Relaxed structures from a DFT study of a free-standing (001) film of 8 cation layers cut from tetragonal (P42/nmc) HfO2; indexed on a 3.6 × 3.6 × 5.2 Å cell, with 2 H2O taken up on each face per 25 Å² cell

They can include metastable forms, forms that only their symmetry keeps from distorting, and reference structures, such as a clean host or a free molecule. Many lattices were held, and may come from another functional. Learned potentials proposed many of the starting structures, and made any amorphous part.

A film (8 H, 16 Hf and 36 O atoms), relaxed in r2SCAN+rVV10:
60
Lattice="5.0421 0 0 0 5.0421 0 0 0 35.2" pbc="T T F"
H 4.084 0.948 6.998
H 1.563 1.556 6.999
H 3.455 3.469 6.998
H 0.933 4.076 6.998
O 1.004 0.958 7.52
O 3.525 1.545 7.519
O 1.493 3.479 7.518
O 4.014 4.066 7.52
Hf 5.03 2.512 8.751
Hf 2.509 5.033 8.751
O 3.873 1.064 9.988
O 1.351 1.436 9.99
O 3.665 3.585 9.989
O 1.144 3.958 9.987
Hf 2.509 2.51 11.28
Hf 5.03 5.031 11.28
O 1.207 1.044 12.554
O 3.729 1.454 12.551
O 1.289 3.565 12.55
O 3.811 3.974 12.554
Hf 5.031 2.509 13.806
Hf 2.509 5.03 13.805
O 3.789 1.041 15.064
O 1.267 1.456 15.068
O 3.751 3.562 15.068
O 1.229 3.977 15.064
Hf 2.509 2.509 16.337
Hf 5.03 5.03 16.336
O 1.248 1.037 17.603
O 3.77 1.458 17.598
O 1.248 3.558 17.598
O 3.77 3.979 17.602
Hf 5.03 2.508 18.864
Hf 2.509 5.029 18.864
O 3.751 1.04 20.133
O 1.229 1.454 20.136
O 3.789 3.56 20.135
O 1.267 3.975 20.132
Hf 2.509 2.508 21.395
Hf 5.03 5.028 21.395
O 1.289 1.042 22.65
O 3.81 1.451 22.647
O 1.206 3.563 22.647
O 3.728 3.972 22.649
Hf 5.03 2.507 23.92
Hf 2.508 5.028 23.92
O 3.665 1.059 25.212
O 1.144 1.432 25.213
O 3.872 3.58 25.212
O 1.351 3.953 25.211
Hf 2.508 2.507 26.45
Hf 5.029 5.028 26.449
O 1.492 0.952 27.681
O 4.013 1.54 27.681
O 1.002 3.474 27.68
O 3.523 4.061 27.681
H 3.454 0.942 28.202
H 0.932 1.55 28.202
H 4.083 3.464 28.202
H 1.561 4.071 28.202

A film (8 H, 16 Hf and 36 O atoms), relaxed in r2SCAN+rVV10:
60
Lattice="5.0421 0 0 0 5.0421 0 0 0 37.1" pbc="T T F"
H 1.283 3.851 7.017
O 0.377 3.703 7.309
H 3.538 1.181 7.366
H 5.004 4.593 7.5
O 4.09 0.864 8.089
O 1.604 1.475 8.342
H 2.611 2.716 8.489
O 3.249 3.467 8.652
Hf 0.1 2.438 9.218
Hf 2.581 0.19 9.58
O 0.772 4.188 10.016
O 3.866 1.533 10.618
O 1.326 1.474 10.874
O 3.301 4.193 11.33
Hf 0.072 0.113 11.857
Hf 2.614 2.482 12.198
O 0.795 3.472 12.707
O 3.877 1.106 13.238
O 1.352 1.112 13.439
O 3.318 3.468 13.944
Hf 0.096 2.475 14.47
Hf 2.614 0.13 14.806
O 0.796 4.18 15.327
O 3.875 1.501 15.853
O 1.352 1.499 16.033
O 3.315 4.183 16.556
Hf 0.095 0.128 17.078
Hf 2.616 2.477 17.415
O 0.794 3.465 17.936
O 3.874 1.104 18.464
O 1.353 1.104 18.637
O 3.315 3.464 19.164
Hf 0.095 2.477 19.686
Hf 2.616 0.128 20.023
O 0.794 4.183 20.545
O 3.874 1.5 21.068
O 1.354 1.502 21.248
O 3.317 4.181 21.774
Hf 0.093 0.131 22.296
Hf 2.617 2.476 22.631
O 0.797 3.469 23.157
O 3.873 1.113 23.662
O 1.356 1.107 23.863
O 3.317 3.473 24.394
Hf 0.093 2.483 24.903
Hf 2.594 0.114 25.245
O 0.781 4.194 25.772
O 3.848 1.476 26.227
O 1.346 1.535 26.483
O 3.294 4.19 27.085
Hf 0.061 0.192 27.521
Hf 2.622 2.44 27.883
O 0.729 3.469 28.449
H 0.091 2.718 28.612
O 4.126 1.476 28.759
O 1.57 0.865 29.012
H 2.485 4.595 29.601
H 1.018 1.182 29.735
O 2.9 3.705 29.791
H 3.807 3.853 30.083

A film (8 H, 16 Hf and 36 O atoms), relaxed in r2SCAN+rVV10:
60
Lattice="5.0421 0 0 0 5.0421 0 0 0 36.9" pbc="T T F"
H 0.044 1.152 7.027
O 1.013 1.259 6.977
H 2.997 3.725 6.988
H 1.416 0.369 7.089
O 2.519 3.972 7.785
O 3.403 1.394 8.12
H 4.376 2.589 8.284
O 5.019 3.342 8.499
Hf 1.778 2.28 8.924
Hf 3.856 4.871 9.346
O 0.561 0.834 9.66
O 2.319 3.697 10.346
O 2.827 1.242 10.647
O 4.64 4.11 11.208
Hf 1.259 0.169 11.58
Hf 3.451 2.709 12.023
O 0.077 1.588 12.359
O 1.892 3.792 13.001
O 2.399 1.21 13.266
O 4.23 3.422 13.869
Hf 0.844 2.291 14.232
Hf 3.021 4.813 14.672
O 4.68 0.898 15.026
O 1.463 3.726 15.65
O 1.971 1.267 15.906
O 3.799 4.097 16.523
Hf 0.412 0.184 16.882
Hf 2.592 2.705 17.321
O 4.248 1.576 17.68
O 1.034 3.789 18.3
O 1.541 1.207 18.554
O 3.369 3.421 19.173
Hf 5.025 2.291 19.532
Hf 2.162 4.812 19.971
O 3.818 0.901 20.332
O 0.605 3.729 20.948
O 1.112 1.269 21.203
O 2.938 4.098 21.826
Hf 4.596 0.184 22.182
Hf 1.734 2.703 22.62
O 3.39 1.576 22.984
O 0.178 3.786 23.59
O 0.684 1.204 23.856
O 2.505 3.413 24.484
Hf 4.17 2.296 24.835
Hf 1.305 4.812 25.271
O 2.972 0.891 25.642
O 4.798 3.743 26.221
O 0.264 1.289 26.506
O 2.05 4.118 27.164
Hf 3.73 0.187 27.497
Hf 0.914 2.647 27.926
O 2.594 1.623 28.322
H 3.531 2.816 28.616
O 4.186 3.574 28.777
O 0.053 0.988 29.083
H 1.07 4.664 29.733
H 4.557 1.259 29.835
O 1.49 3.778 29.873
H 2.449 3.917 29.923

A film (8 H, 16 Hf and 36 O atoms), relaxed in r2SCAN+rVV10:
60
Lattice="5.0421 0 0 0 5.0421 0 0 0 35.6" pbc="T T F"
H 4.099 0.931 6.981
H 0.935 4.092 6.981
H 1.591 1.587 7.153
H 3.444 3.438 7.152
O 3.518 1.511 7.487
O 1.515 3.513 7.487
O 1.034 1.028 7.729
O 4 3.996 7.729
Hf 2.516 5.032 8.849
Hf 5.037 2.511 8.85
O 3.902 1.124 9.947
O 1.131 3.897 9.948
O 1.334 1.33 10.272
O 3.698 3.691 10.272
Hf 2.515 2.511 11.413
Hf 5.036 5.032 11.383
O 3.73 1.298 12.485
O 1.3 3.724 12.486
O 1.18 1.176 12.871
O 3.849 3.846 12.871
Hf 5.035 2.509 13.951
Hf 2.513 5.03 13.95
O 3.797 1.225 15.018
O 1.228 3.797 15.019
O 1.268 1.267 15.447
O 3.756 3.753 15.447
Hf 2.512 2.511 16.524
Hf 5.033 5.031 16.503
O 3.77 1.259 17.576
O 1.248 3.757 17.576
O 1.239 1.234 18.019
O 3.779 3.782 18.019
Hf 5.03 2.507 19.091
Hf 2.509 5.029 19.07
O 3.755 1.235 20.146
O 1.258 3.784 20.146
O 1.228 1.268 20.577
O 3.783 3.75 20.577
Hf 2.505 2.509 21.645
Hf 5.027 5.03 21.643
O 3.836 1.318 22.722
O 1.171 3.696 22.723
O 1.287 1.202 23.112
O 3.72 3.812 23.112
Hf 5.023 2.506 24.214
Hf 2.501 5.026 24.181
O 3.683 1.167 25.321
O 1.318 3.845 25.321
O 1.116 1.369 25.651
O 3.884 3.642 25.65
Hf 2.5 2.505 26.746
Hf 5.021 5.027 26.746
O 3.98 1.465 27.866
O 1.017 3.544 27.865
O 1.495 0.986 28.112
O 3.502 4.023 28.111
H 3.422 0.907 28.442
H 1.574 4.101 28.442
H 0.916 1.566 28.619
H 4.082 3.443 28.618
